Relaxed point defects in Ba2CaMoO6 (Fm-3m)

Each is one defect in a periodic cell, named by the atoms that it adds and removes. Nearby atoms may have rearranged, and its site needn't be the most stable one. Unless it was free, the lattice is the bulk crystal's, which may come from another functional.

One O vacancy (Ba12Ca6Mo6O35, charge +2), loosely relaxed in r2SCAN:
59
Lattice="8.3906 4.1953 -4.1953 4.1953 -8.3906 -4.1953 -4.1953 -4.1953 -8.3906" pbc="T T T"
Ba 6.293 -6.294 -14.667
Ca 4.213 -8.455 -12.605
O 6.491 -8.451 -12.632
O 1.928 -8.305 -12.61
O 8.374 -6.472 -12.593
O 4.176 -6.139 -12.584
O 6.12 -4.274 -12.577
Mo 4.226 -4.212 -12.594
O 4.305 -2.267 -12.58
O -0.003 -8.386 -10.682
O 4.197 -4.204 -10.665
Ba 2.21 -6.358 -10.579
Ba 2.234 -2.015 -10.577
Ba 6.325 -6.307 -10.519
Ba 2.081 -10.394 -10.372
Ba 6.267 -2.197 -10.391
O 4.169 -8.389 -10.323
O 8.441 -4.185 -10.305
O 4.313 -0.013 -10.322
O -0.37 -4.197 -10.203
O 2.288 -8.35 -8.352
Mo 4.226 -8.379 -8.392
Ca -0.003 -8.342 -8.385
O 4.183 -6.464 -8.399
O 8.455 -6.105 -8.381
O -0.373 -6.007 -8.389
Ca -4.178 -4.199 -8.39
Mo 0.105 -4.196 -8.392
O 1.887 -4.191 -8.393
Ca 4.223 -4.191 -8.398
O 6.506 -4.205 -8.392
Mo 8.422 -4.196 -8.394
O 10.389 -4.185 -8.396
O -0.388 -2.391 -8.392
O 8.434 -2.284 -8.404
O 4.205 -1.924 -8.38
Mo 4.226 0.005 -8.377
O 6.12 -0.004 -8.309
O -0.363 -4.2 -6.578
O 4.313 -8.373 -6.462
O 8.446 -4.207 -6.484
O 4.168 -0.001 -6.452
Ba 6.286 -6.195 -6.399
Ba 6.326 -2.069 -6.281
Ba 6.293 2.079 -6.295
Ba 2.207 -6.382 -6.207
Ba 2.209 -2.012 -6.231
O 4.186 -4.193 -6.126
O 8.383 0 -6.116
O 1.929 0.023 -4.279
O 4.317 -6.127 -4.214
Ca -0.003 -4.204 -4.246
O 2.288 -4.24 -4.241
Mo 4.227 -4.198 -4.21
O 4.163 -2.266 -4.205
O 0.001 -1.907 -4.199
Ca 4.214 0.016 -4.137
O 6.492 0.035 -4.145
Ba 2.083 -2.213 -2.196

One O vacancy (Ba12Ca6Mo6O35, charge +1, atomic moments summing to 0.9 μB), loosely relaxed in r2SCAN:
59
Lattice="8.3906 4.1953 -4.1953 4.1953 -8.3906 -4.1953 -4.1953 -4.1953 -8.3906" pbc="T T T"
Ba 6.305 -6.298 -14.679
Ca 4.202 -8.455 -12.599
O 6.485 -8.449 -12.634
O 1.921 -8.302 -12.609
O 8.376 -6.469 -12.588
O 4.17 -6.141 -12.589
O 6.115 -4.287 -12.578
Mo 4.223 -4.214 -12.592
O 4.31 -2.265 -12.576
O -0.01 -8.388 -10.678
O 4.193 -4.205 -10.661
Ba 2.182 -6.348 -10.561
Ba 2.206 -2.027 -10.564
Ba 6.314 -6.315 -10.518
Ba 2.092 -10.4 -10.391
Ba 6.298 -2.182 -10.407
O 4.17 -8.384 -10.327
O 8.446 -4.194 -10.309
O 4.317 -0.016 -10.324
O -0.365 -4.199 -10.236
Mo 4.223 -8.377 -8.393
Ca -0.004 -8.335 -8.389
O 4.177 -6.455 -8.393
O 8.454 -6.11 -8.39
O -0.374 -6.037 -8.393
Ca -4.182 -4.198 -8.39
Mo 0.153 -4.195 -8.393
O 1.939 -4.188 -8.396
Ca 4.245 -4.193 -8.396
O 6.512 -4.203 -8.394
Mo 8.425 -4.197 -8.392
O 10.387 -4.188 -8.392
O -0.379 -2.357 -8.392
O 8.437 -2.28 -8.395
O 4.201 -1.928 -8.38
Mo 4.222 0.003 -8.375
O 2.284 -8.348 -8.348
O 6.115 -0.004 -8.297
O 4.313 -8.372 -6.454
O -0.369 -4.194 -6.549
O 8.446 -4.198 -6.479
Ba 6.304 -6.209 -6.384
O 4.163 0.004 -6.449
Ba 6.315 -2.072 -6.274
Ba 6.307 2.09 -6.291
Ba 2.186 -6.367 -6.221
Ba 2.182 -2.029 -6.239
O 4.182 -4.199 -6.133
O 8.384 -0.005 -6.119
Ca -0.004 -4.2 -4.253
O 1.921 0.026 -4.283
O 4.317 -6.135 -4.215
O 2.284 -4.245 -4.242
Mo 4.223 -4.197 -4.212
O 4.164 -2.263 -4.21
O -0.006 -1.912 -4.197
Ca 4.203 0.009 -4.136
O 6.486 0.038 -4.148
Ba 2.093 -2.196 -2.19

One Ba vacancy (Ba11Ca6Mo6O36, charge -2), loosely relaxed in r2SCAN:
59
Lattice="8.3906 4.1953 -4.1953 4.1953 -8.3906 -4.1953 -4.1953 -4.1953 -8.3906" pbc="T T T"
Ba 6.282 -6.285 -14.696
O 1.872 -8.282 -12.686
O 6.417 -8.462 -12.555
O 4.233 -6.122 -12.595
Mo 4.216 -4.202 -12.615
O 6.136 -4.174 -12.611
O 4.179 -2.272 -12.611
Ca 0.057 -12.538 -12.539
Ca 4.135 -8.45 -12.53
O 8.258 -6.504 -12.528
O -0.082 -8.31 -10.709
O 4.229 -4.187 -10.695
Ba 2.059 -6.295 -10.472
Ba 6.298 -6.339 -10.475
Ba 2.106 -2.114 -10.454
Ba 6.32 -2.098 -10.527
O 4.263 -8.292 -10.259
O 0.05 -4.273 -10.346
O 8.401 -4.197 -10.319
O 4.098 -0.093 -10.281
O -1.881 -4.327 -8.476
O 1.947 -4.25 -8.469
O 0.051 -2.332 -8.505
Ca 0.058 -8.441 -8.446
Mo 4.193 -8.391 -8.387
O 0.055 -6.172 -8.436
O 8.441 -6.095 -8.388
Mo -0.003 -4.206 -8.394
Ca 4.204 -4.195 -8.405
O 6.492 -4.187 -8.403
Mo 8.411 -4.174 -8.388
O 10.33 -4.155 -8.388
O 8.383 -2.254 -8.407
O 4.159 -1.944 -8.351
Mo 4.187 0.012 -8.406
O 2.316 -8.323 -8.281
O 4.232 -6.439 -8.326
O 6.064 -0.063 -8.302
O 0.085 -4.302 -6.522
O 8.399 -4.175 -6.468
O 4.129 -0.021 -6.453
O 4.233 -8.346 -6.417
Ba 2.13 -6.268 -6.318
Ba 6.255 -6.319 -6.297
Ba 2.128 -2.096 -6.298
Ba 6.242 -2.1 -6.295
Ba 6.321 2.131 -6.295
O 4.14 -4.156 -6.151
O 8.403 -0.006 -6.144
O 4.12 -6.078 -4.27
Ca -0.046 -4.133 -4.263
O 4.128 -2.247 -4.254
O 2.235 -4.163 -4.243
Mo 4.19 -4.204 -4.194
Ca 4.202 0.006 -4.2
O 6.492 -0.024 -4.228
O 0.094 -1.874 -4.088
O 1.946 0.082 -4.124
Ba 2.135 -2.082 -2.134

One Ca vacancy (Ba12Ca5Mo6O36, charge -2), loosely relaxed in r2SCAN:
59
Lattice="8.3906 4.1953 -4.1953 4.1953 -8.3906 -4.1953 -4.1953 -4.1953 -8.3906" pbc="T T T"
Ba 6.369 -6.384 -14.772
O 1.921 -8.379 -12.578
Ca 4.195 -8.396 -12.591
O 6.47 -8.392 -12.578
O 8.383 -6.461 -12.574
O 4.196 -6.129 -12.573
Mo 4.207 -4.197 -12.6
O 6.123 -4.203 -12.579
O 4.192 -2.323 -12.597
O -0.005 -8.381 -10.658
O 4.195 -4.205 -10.665
Ba 2.019 -10.584 -10.583
Ba 2.193 -2.007 -10.583
Ba 6.215 -2.005 -10.58
Ba 2.093 -6.287 -10.493
Ba 6.297 -6.297 -10.483
O 4.208 -8.384 -10.323
O 0.016 -4.198 -10.316
O 8.385 -4.197 -10.318
O 4.201 0.004 -10.264
Ca 0.001 -8.388 -8.389
O 2.268 -8.395 -8.412
Mo 4.183 -8.406 -8.391
O 4.187 -6.471 -8.407
O 0.014 -6.121 -8.392
O 8.388 -6.12 -8.398
O -1.869 -4.194 -8.398
Mo 0.014 -4.195 -8.391
O 1.934 -4.193 -8.388
Ca 4.195 -4.196 -8.39
O 6.457 -4.203 -8.399
Mo 8.379 -4.196 -8.391
O 10.26 -4.187 -8.382
O 0.01 -2.27 -8.386
O 8.368 -2.269 -8.393
O 4.206 -1.92 -8.375
Mo 4.207 0.013 -8.391
O 6.123 0.006 -8.371
O 4.189 -8.396 -6.518
O 0.008 -4.193 -6.465
O 8.372 -4.19 -6.467
O 4.188 -0.005 -6.458
Ba 2.094 -2.097 -6.298
Ba 6.296 -2.104 -6.288
Ba 2.184 -6.394 -6.195
Ba 6.2 -6.386 -6.202
Ba 6.362 2.184 -6.206
O 4.197 -4.183 -6.117
O 8.396 -0.018 -6.124
O 4.2 -6.069 -4.194
Ca 0 -4.199 -4.199
O 2.267 -4.191 -4.204
Mo 4.183 -4.195 -4.181
O 4.196 -2.264 -4.204
O 0.008 -1.93 -4.207
O 1.922 0.001 -4.203
Ca 4.195 0.004 -4.19
O 6.47 -0.015 -4.203
Ba 2.018 -1.997 -2.003

One Mo vacancy (Ba12Ca6Mo5O36, charge -6), relaxed in r2SCAN:
59
Lattice="8.3906 4.1953 -4.1953 4.1953 -8.3906 -4.1953 -4.1953 -4.1953 -8.3906" pbc="T T T"
Ba 6.284 -6.281 -14.726
Ca 4.163 -8.428 -12.694
O 1.909 -8.357 -12.618
O 6.47 -8.439 -12.614
O 8.336 -6.483 -12.646
O 4.176 -6.12 -12.623
Mo 4.194 -4.195 -12.588
O 6.072 -4.216 -12.561
Ca 8.269 -4.187 -12.596
O 4.211 -2.269 -12.552
Ca 4.225 0.038 -12.483
O -0.024 -8.389 -10.667
O 4.171 -4.155 -10.663
O 4.18 -8.399 -10.583
Ba 2.105 -2.108 -10.451
Ba 6.284 -2.058 -10.502
Ba 2.348 -10.239 -10.267
O 0.023 -4.197 -10.315
O 8.341 -4.146 -10.301
O 4.15 -0.059 -10.289
Ba 2.3 -6.554 -10.231
Ba 5.97 -6.566 -10.217
O 1.989 -8.413 -8.374
O 4.176 -6.201 -8.387
O -0.014 -6.117 -8.385
O -1.911 -4.23 -8.366
Mo -0.001 -4.205 -8.403
O 1.909 -4.158 -8.418
O 6.47 -4.175 -8.35
Mo 8.389 -4.233 -8.431
Ca 4.164 -4.09 -8.355
O 10.308 -4.148 -8.367
O -0.009 -2.293 -8.436
O 4.246 -1.896 -8.446
Ca 8.42 -0.104 -8.431
Mo 4.194 0.038 -8.355
O 6.113 -0.018 -8.435
O 8.441 -6.102 -8.334
O 8.338 -2.299 -8.343
Ba 6.613 2.371 -6.567
Ba 2.347 -6.517 -6.544
Ba 6.041 -6.542 -6.52
O -0.004 -4.228 -6.491
O 8.434 -4.132 -6.497
O 4.241 -0.05 -6.486
Ba 6.3 -2.136 -6.285
O 4.207 -8.382 -6.203
O 4.196 -4.161 -6.1
O 8.412 -0.04 -6.124
Ba 1.846 -1.872 -6.047
O 4.201 -6.097 -4.156
O 2.284 -4.231 -4.172
Mo 4.194 -4.185 -4.188
O 4.209 -2.273 -4.205
O 0.017 -2.189 -4.203
O 2.203 0.022 -4.217
Ca 4.314 -0.008 -4.189
O 6.511 0.026 -4.228
Ba 1.893 -1.836 -2.359

One interstitial O atom (Ba12Ca6Mo6O37, charge -2), loosely relaxed in r2SCAN:
61
Lattice="8.3906 4.1953 -4.1953 4.1953 -8.3906 -4.1953 -4.1953 -4.1953 -8.3906" pbc="T T T"
Ba 6.311 -6.274 -14.722
O 6.104 -4.222 -12.696
Ca 0.042 -12.541 -12.565
O 1.975 -8.406 -12.596
Ca 4.231 -8.374 -12.558
O 4.174 -6.1 -12.593
Mo 4.148 -4.175 -12.574
O 6.501 -8.377 -12.5
O 8.452 -6.486 -12.542
O 4.218 -2.251 -12.54
Ba 6.327 -6.21 -10.653
O 4.358 -4.189 -10.66
O 0.107 -8.411 -10.634
Ba 2.106 -2.097 -10.503
Ba 6.315 -2.083 -10.458
Ba 2.16 -10.383 -10.394
Ba 2.145 -6.356 -10.394
O 4.253 -8.344 -10.281
O -0.18 -4.127 -10.291
O 8.275 -4.1 -10.288
O 4.082 0.036 -10.302
O 1.924 -4.142 -8.581
O 10.365 -4.065 -8.505
O 6.127 -0.098 -8.514
Ca 0.054 -8.382 -8.372
Mo 4.464 -8.362 -8.375
O 6.068 -7.202 -8.413
O 0.006 -6.101 -8.427
O 8.588 -6.033 -8.402
Ca 4.24 -4.266 -8.383
Mo 0.018 -4.189 -8.391
Mo 8.424 -4.17 -8.365
O 4.182 -1.943 -8.434
Mo 4.227 -0.017 -8.388
O 2.268 -8.388 -8.283
O 3.82 -6.446 -8.339
O 0.022 -2.259 -8.339
O 8.45 -2.229 -8.301
O -1.888 -4.183 -8.189
O 6.528 -4.111 -8.228
O 4.392 -8.401 -6.454
O 0.206 -4.245 -6.478
O 4.307 -0.057 -6.475
O 8.56 -4.202 -6.439
Ba 2.118 -2.174 -6.423
Ba 6.35 2.204 -6.352
Ba 2.154 -6.348 -6.332
Ba 6.311 -2.062 -6.259
Ba 6.296 -6.203 -6.133
O 4.148 -4.136 -6.094
O 8.26 0.047 -6.095
O 4.24 -6.081 -4.212
Ca 0.04 -4.129 -4.197
Mo 4.217 -4.137 -4.164
O 4.38 -2.277 -4.159
O -0.344 -1.928 -4.197
O 1.886 -1.093 -4.218
Ca 3.938 0.038 -4.195
O 2.327 -4.162 -4.041
O 6.465 0.03 -4.035
Ba 2.106 -2.148 -1.969

One interstitial O atom (Ba12Ca6Mo6O37, charge -1, atomic moments summing to 0.9 μB), loosely relaxed in r2SCAN:
61
Lattice="8.3906 4.1953 -4.1953 4.1953 -8.3906 -4.1953 -4.1953 -4.1953 -8.3906" pbc="T T T"
Ba 6.313 -6.276 -14.715
O 6.119 -4.214 -12.701
Ca 0.037 -12.545 -12.563
O 1.968 -8.393 -12.617
Ca 4.232 -8.37 -12.561
O 4.19 -6.097 -12.603
Mo 4.169 -4.176 -12.574
O 6.506 -8.375 -12.482
O 8.457 -6.476 -12.542
O 4.227 -2.254 -12.532
Ba 6.345 -6.202 -10.67
O 4.366 -4.205 -10.662
O 0.126 -8.399 -10.638
Ba 2.115 -2.084 -10.497
Ba 6.318 -2.086 -10.46
Ba 2.145 -10.416 -10.434
Ba 2.138 -6.321 -10.429
O 4.216 -8.34 -10.278
O -0.177 -4.137 -10.292
O 8.281 -4.112 -10.291
O 4.081 0.044 -10.296
O 1.925 -4.131 -8.578
O 10.358 -4.096 -8.505
O 6.13 -0.087 -8.514
Ca 0.058 -8.378 -8.375
Mo 4.321 -8.372 -8.367
O 6.017 -7.325 -8.41
O 0.016 -6.099 -8.421
O 8.56 -6.057 -8.409
Mo 0.023 -4.19 -8.388
Ca 4.233 -4.241 -8.384
Mo 8.42 -4.182 -8.367
O 4.193 -1.933 -8.422
Mo 4.237 -0.005 -8.39
O 2.297 -8.383 -8.276
O 3.858 -6.435 -8.333
O 0.012 -2.257 -8.341
O 8.437 -2.243 -8.309
O -1.887 -4.182 -8.194
O 6.522 -4.16 -8.236
O 0.208 -4.238 -6.477
Ba 2.132 -2.175 -6.457
O 4.317 -0.039 -6.467
O 4.378 -8.409 -6.45
O 8.559 -4.212 -6.447
Ba 2.147 -6.328 -6.296
Ba 6.318 -2.073 -6.268
Ba 6.333 2.175 -6.32
Ba 6.304 -6.207 -6.109
O 4.137 -4.139 -6.09
O 8.264 0.059 -6.093
O 4.226 -6.076 -4.201
Ca 0.036 -4.145 -4.195
Mo 4.216 -4.132 -4.164
O 4.36 -2.262 -4.158
O -0.315 -1.931 -4.198
O 1.848 -0.984 -4.234
Ca 4.061 0.031 -4.186
O 2.322 -4.137 -4.041
O 6.473 0.028 -4.034
Ba 2.124 -2.139 -1.95

One interstitial Ba atom (Ba13Ca6Mo6O36, charge +2), loosely relaxed in r2SCAN:
61
Lattice="8.3906 4.1953 -4.1953 4.1953 -8.3906 -4.1953 -4.1953 -4.1953 -8.3906" pbc="T T T"
Ba 6.372 -6.234 -15.009
O 6.513 -8.549 -12.797
O 8.524 -6.504 -12.844
O 4.064 -6.055 -12.836
O 6.076 -4.023 -12.799
Mo 4.092 -4.089 -12.632
Ca 4.204 -0.046 -12.568
O 1.943 -8.412 -12.538
Ca 4.186 -8.403 -12.526
O 4.08 -2.264 -12.333
Ba 6.302 -6.283 -11.826
O 0.009 -8.324 -10.671
O 4.398 -4.44 -10.692
Ba 2.063 -10.54 -10.481
Ba 2.183 -6.281 -10.455
Ba 6.321 -2.196 -10.496
Ba 2.054 -2.114 -10.412
O 4.363 -0.141 -10.305
O 4.421 -8.095 -10.195
O 8.17 -4.408 -10.206
O 0.05 -4.249 -10.24
Ba 6.26 -6.306 -9.047
O 2.242 -8.444 -8.475
O 10.335 -4.085 -8.466
Ca 0.026 -8.35 -8.4
O -1.913 -4.243 -8.412
O 8.46 -2.228 -8.45
Mo 4.289 -0.111 -8.437
Mo 4.092 -8.517 -8.277
O 0.074 -6.128 -8.286
Mo 0.026 -4.224 -8.335
Ca 4.16 -4.178 -8.335
O 1.933 -4.13 -8.329
Mo 8.463 -4.107 -8.286
O -0.042 -2.271 -8.337
O 4.25 -1.959 -8.251
O 6.134 -0.075 -8.221
O 8.547 -6.075 -8.109
O 6.508 -4.033 -8.104
O 4.055 -6.537 -8.003
O 3.974 0.219 -6.511
O 4.038 -8.72 -6.428
O -0.035 -4.209 -6.445
O 8.527 -4.068 -6.42
Ba 2.112 -6.211 -6.261
Ba 2.078 -2.015 -6.278
Ba 6.109 2.085 -6.252
Ba 6.317 -2.11 -6.249
O 4.19 -4.202 -6.06
O 8.256 0.251 -6.107
Ba 6.278 -6.309 -5.87
O -0.081 -1.939 -4.453
O 4.208 -6.122 -4.159
Ca -0.005 -4.157 -4.184
O 2.285 -4.172 -4.159
Mo 4.211 -4.118 -4.176
O 4.248 -2.247 -4.233
Ca 4.205 -0.03 -4.119
O 6.427 0.03 -4.085
O 1.873 -0.171 -3.894
Ba 2.153 -2.09 -2.054

One interstitial Ca atom (Ba12Ca7Mo6O36, charge +2), loosely relaxed in r2SCAN:
61
Lattice="8.3906 4.1953 -4.1953 4.1953 -8.3906 -4.1953 -4.1953 -4.1953 -8.3906" pbc="T T T"
Ba 6.389 -6.239 -14.663
O 4.231 -6.159 -12.815
Ca 4.182 -8.445 -12.672
O 6.467 -8.408 -12.709
Mo 4.186 -4.208 -12.623
O 8.427 -6.486 -12.462
O 6.132 -4.197 -12.525
Ca 4.143 -0.089 -12.519
O 1.901 -8.434 -12.414
O 4.137 -2.318 -12.422
Ba 6.235 -6.362 -10.904
O 4.12 -4.42 -10.726
O -0.059 -8.471 -10.618
Ba 2.159 -6.342 -10.519
Ba 2.05 -2.165 -10.476
Ba 6.26 -2.103 -10.528
Ba 2.084 -10.493 -10.291
O 4.26 -8.255 -10.321
O -0.086 -3.936 -10.262
O 8.662 -3.807 -10.287
O 4.295 0.123 -10.29
O 8.483 -6.108 -8.909
O 6.513 -4.146 -8.753
O 0.074 -6.123 -8.645
O 4.201 -1.943 -8.581
Mo 8.5 -4.089 -8.471
Mo 4.226 -8.411 -8.407
O 2.335 -8.334 -8.439
O 1.949 -4.188 -8.393
Ca 4.224 -4.173 -8.444
Mo 4.223 -0.06 -8.408
Ca 8.411 -0.031 -8.379
Ca 0.035 -8.368 -8.349
O 4.319 -6.452 -8.267
O -1.911 -4.354 -8.255
Mo 0.065 -4.283 -8.339
O 6.139 -0.024 -8.326
O 10.296 -4.256 -8.107
O -0.045 -2.333 -8.099
Ca 6.562 -6.18 -7.991
O 8.426 -2.309 -8.01
O 7.995 -4.727 -6.651
O 4.206 -8.495 -6.471
O 0.084 -4.491 -6.457
O 4.128 -0.227 -6.519
Ba 2.292 -6.216 -6.339
Ba 6.284 -2.168 -6.28
Ba 2.076 -2.085 -6.304
Ba 6.335 2.035 -6.333
O 4.309 -4.162 -6.051
O 8.492 0.182 -6.118
Ba 6.159 -6.436 -5.379
O 0.03 -1.909 -4.326
O 6.484 -0.079 -4.322
O 2.273 -4.103 -4.232
O 1.975 0.001 -4.211
Ca 4.268 -0.028 -4.232
O 4.021 -6.123 -4.132
Mo 4.141 -4.129 -4.118
O 4.227 -2.265 -4.04
Ba 2.116 -2.063 -2.066

One interstitial Mo atom (Ba12Ca6Mo7O36, charge +6), loosely relaxed in r2SCAN:
61
Lattice="8.3906 4.1953 -4.1953 4.1953 -8.3906 -4.1953 -4.1953 -4.1953 -8.3906" pbc="T T T"
Ba 6.353 -6.275 -14.608
O 4.204 -6.12 -12.736
O 6.118 -4.161 -12.742
Mo 4.201 -4.172 -12.586
Ca 4.184 -0.046 -12.576
O 6.53 -8.456 -12.468
Ca 4.235 -8.393 -12.527
O 8.455 -6.492 -12.519
O 4.209 -2.283 -12.54
O 1.859 -8.223 -12.405
O 2.332 -4.176 -12.297
Ba 6.258 -6.198 -11.009
O 4.385 -4.308 -10.667
O 0.012 -8.489 -10.539
Ba 2.137 -6.263 -10.507
Ba 6.141 -2.081 -10.506
Ba 1.901 -10.502 -10.359
Ba 2.166 -2.124 -10.411
O 4.075 -0.015 -10.33
O 4.099 -8.08 -10.191
O 8.062 -4.05 -10.206
O 8.305 -6.382 -8.965
O -0.021 -5.955 -8.802
O 10.256 -4.369 -8.615
O 6.15 0.019 -8.643
O 1.901 -4.232 -8.527
O 4.281 -2.003 -8.501
Mo 4.059 -8.453 -8.389
Ca 4.265 -4.263 -8.366
Mo 8.488 -4.084 -8.4
Mo 4.248 -0.066 -8.43
Ca -0.027 -8.269 -8.315
O 0.064 -2.358 -8.278
Ca 8.359 0.018 -8.315
O 2.296 -8.23 -8.193
O -1.851 -4.166 -8.231
O 8.367 -2.314 -8.221
Mo 6.778 -6.791 -8.092
O 4.829 -6.542 -8.144
O 6.568 -4.824 -8.132
Mo 0.035 -4.231 -8.11
O 4.439 -8.425 -6.553
O 8.489 -4.435 -6.552
O 4.508 -0.251 -6.566
O 0.19 -4.49 -6.369
Ba 2.248 -2.134 -6.377
Ba 6.385 -2.208 -6.263
Ba 6.286 1.968 -6.343
Ba 2.286 -6.214 -6.134
O 8.176 0.073 -6.093
O 4.158 -4.165 -5.958
Ba 6.1 -6.039 -5.425
O 2.202 0.108 -4.811
O 0.094 -1.843 -4.352
Ca 4.51 -0.295 -4.405
O 2.204 -4.24 -4.052
O 4.056 -6.134 -4.037
Mo 4.059 -4.114 -3.987
O 3.962 -2.281 -3.904
O 3.42 0.744 -2.572
Ba 2.019 -2.091 -2.003

One interstitial Mo atom (Ba12Ca6Mo7O36, charge +5, atomic moments summing to 0.9 μB), loosely relaxed in r2SCAN:
61
Lattice="8.3906 4.1953 -4.1953 4.1953 -8.3906 -4.1953 -4.1953 -4.1953 -8.3906" pbc="T T T"
Ba 6.337 -6.278 -14.63
O 4.232 -6.131 -12.731
O 6.127 -4.174 -12.74
Mo 4.207 -4.185 -12.59
Ca 4.19 -0.056 -12.576
Ca 4.241 -8.4 -12.545
O 6.53 -8.446 -12.471
O 8.451 -6.487 -12.538
O 4.207 -2.292 -12.532
O 1.861 -8.212 -12.427
Ba 6.296 -6.222 -10.953
O 4.383 -4.318 -10.675
O 0.023 -8.482 -10.549
Ba 2.142 -6.274 -10.509
Ba 6.154 -2.109 -10.498
Ba 2.135 -2.139 -10.442
Ba 1.93 -10.475 -10.344
O 4.061 -0.013 -10.337
O 4.065 -8.152 -10.238
O 8.12 -4.005 -10.238
O 8.359 -6.28 -8.895
O -0.026 -5.955 -8.819
O 6.145 0.024 -8.666
O 10.275 -4.336 -8.598
O 1.896 -4.226 -8.556
O 4.272 -1.998 -8.513
Mo 4.104 -8.459 -8.41
Ca 4.255 -4.264 -8.365
Mo 8.483 -4.113 -8.408
Mo 4.248 -0.072 -8.442
Ca -0.007 -8.261 -8.325
Ca 8.356 -0.007 -8.317
O 2.319 -8.198 -8.215
O 4.75 -6.517 -8.192
O 6.538 -4.742 -8.163
O -1.844 -4.184 -8.186
O 0.071 -2.367 -8.234
O 8.31 -2.328 -8.209
Mo 0.051 -4.245 -8.102
Mo 6.741 -6.745 -8.044
O 4.506 -0.246 -6.58
O 4.433 -8.426 -6.546
O 8.498 -4.445 -6.546
O 0.23 -4.533 -6.368
Ba 6.376 -2.223 -6.251
Ba 2.227 -2.097 -6.345
Ba 6.276 1.994 -6.34
Ba 2.313 -6.263 -6.151
O 8.178 0.074 -6.093
O 4.137 -4.164 -5.962
Ba 6.138 -6.094 -5.385
O 2.089 0.032 -4.691
Ca 4.463 -0.233 -4.413
O 0.068 -1.871 -4.328
O 4.047 -6.129 -4.033
O 2.205 -4.211 -4.035
Mo 4.067 -4.106 -4.009
O 4.005 -2.267 -3.93
O 6.525 -0.021 -3.936
O 3.458 0.75 -2.566
Ba 2.03 -2.067 -2.038

O in place of one Ba atom (Ba11Ca6Mo6O37, charge -2), loosely relaxed in r2SCAN:
60
Lattice="8.3906 4.1953 -4.1953 4.1953 -8.3906 -4.1953 -4.1953 -4.1953 -8.3906" pbc="T T T"
O 8.699 -7.056 -14.887
Ba 6.213 -6.254 -14.703
O 1.88 -8.266 -12.651
O 4.215 -6.106 -12.714
Mo 4.216 -4.17 -12.591
Ca 0.085 -12.444 -12.544
Ca 4.144 -8.442 -12.511
O 6.453 -8.414 -12.547
O 6.141 -4.183 -12.521
O 4.19 -2.259 -12.446
O 8.322 -6.559 -12.148
O -0.183 -8.49 -10.766
O 4.164 -4.332 -10.675
Ba 2.057 -6.292 -10.493
Ba 6.303 -2.068 -10.518
Ba 6.234 -6.255 -10.427
Ba 2.103 -2.072 -10.448
O 4.252 -8.142 -10.251
O 0.115 -4.068 -10.34
O 8.436 -4.023 -10.321
O 4.279 -0.057 -10.224
O 0.071 -6.179 -8.596
O 8.467 -6.082 -8.581
O -1.862 -4.342 -8.555
O 4.181 -1.898 -8.644
Ca 0.065 -8.507 -8.489
Mo 4.197 -8.365 -8.37
O 1.947 -4.266 -8.389
Mo -0.003 -4.211 -8.398
Ca 4.197 -4.16 -8.371
O 6.496 -4.21 -8.419
Mo 8.421 -4.168 -8.413
O 2.316 -8.317 -8.302
O 10.341 -4.122 -8.345
O 0.08 -2.334 -8.341
O 8.357 -2.253 -8.266
O 4.239 -6.42 -8.165
Mo 4.189 -0.029 -8.162
O 6.068 -0.039 -8.108
O -0.008 -4.431 -6.52
O 8.39 -4.332 -6.475
O 4.219 -8.5 -6.43
Ba 2.089 -6.266 -6.356
O 4.072 -0.413 -6.375
Ba 6.321 -6.31 -6.302
Ba 1.999 -2.149 -6.252
Ba 6.395 2.186 -6.273
O 4.167 -3.754 -6.16
Ba 6.328 -2.132 -6.239
O 8.49 0.156 -6.119
O 4.183 -5.976 -4.708
O 2.216 -4.177 -4.333
Ca -0.071 -4.129 -4.251
O 6.497 0.009 -4.286
Mo 4.186 -4.18 -4.234
O 0.123 -1.855 -4.227
Ca 4.208 0.014 -4.169
O 1.952 0.124 -4.132
O 4.147 -2.223 -4.006
Ba 2.146 -2.093 -2.138

O in place of one Ba atom (Ba11Ca6Mo6O37, charge -4), loosely relaxed in r2SCAN:
60
Lattice="8.3906 4.1953 -4.1953 4.1953 -8.3906 -4.1953 -4.1953 -4.1953 -8.3906" pbc="T T T"
Ca 8.476 -8.247 -16.426
Ba 6.095 -6.191 -14.712
O 8.405 -7.1 -14.327
O 6.469 -8.358 -12.699
O 1.883 -8.262 -12.708
O 6.145 -4.168 -12.674
O 4.208 -2.279 -12.748
O 4.225 -6.107 -12.605
Mo 4.211 -4.145 -12.614
Ca 4.151 -8.412 -12.539
O 8.373 -6.434 -12.047
O -0.037 -8.217 -10.741
O 4.274 -4.169 -10.718
Ba 6.337 -6.361 -10.489
Ba 2.088 -6.295 -10.491
Ba 6.456 -2.166 -10.528
Ba 2.034 -2.142 -10.461
O -0.022 -4.267 -10.356
O 8.497 -4.121 -10.304
O 4.263 -1.022 -10.302
O 4.279 -8.269 -10.248
O 1.949 -4.265 -8.559
Mo 4.222 0.105 -8.647
Ca 0.076 -8.529 -8.51
O 0.054 -6.173 -8.46
O 0.064 -2.322 -8.489
O 8.474 -6.075 -8.408
O -1.873 -4.297 -8.43
Mo 0.006 -4.214 -8.402
O 6.509 -4.197 -8.443
Mo 8.434 -4.161 -8.396
Ca 4.214 -4.116 -8.429
O 8.382 -2.228 -8.39
O 6.089 -0.044 -8.379
Mo 4.199 -8.352 -8.335
O 2.32 -8.273 -8.296
O 4.22 -6.392 -8.308
O 10.349 -4.113 -8.297
O 4.135 -1.92 -8.098
O 0.149 -4.31 -6.535
O 8.36 -4.187 -6.469
O 4.263 -8.272 -6.398
Ba 6.162 -1.996 -6.354
O 4.161 -0.03 -6.428
Ba 2.165 -6.264 -6.308
Ba 6.239 -6.278 -6.278
Ba 2.217 -1.992 -6.339
Ba 6.262 2.06 -6.33
O 4.114 -4.127 -6.173
O 8.312 -0.032 -6.166
O 4.147 -6.024 -4.372
Ca -0.048 -4.091 -4.285
O 4.133 -2.214 -4.293
Mo 4.189 -4.173 -4.211
O 2.232 -4.131 -4.212
Ca 4.2 0.027 -4.235
O 6.484 0 -4.144
O 1.95 0.121 -4.123
O 0.083 -1.836 -4.047
Ba 2.122 -2.042 -2.107
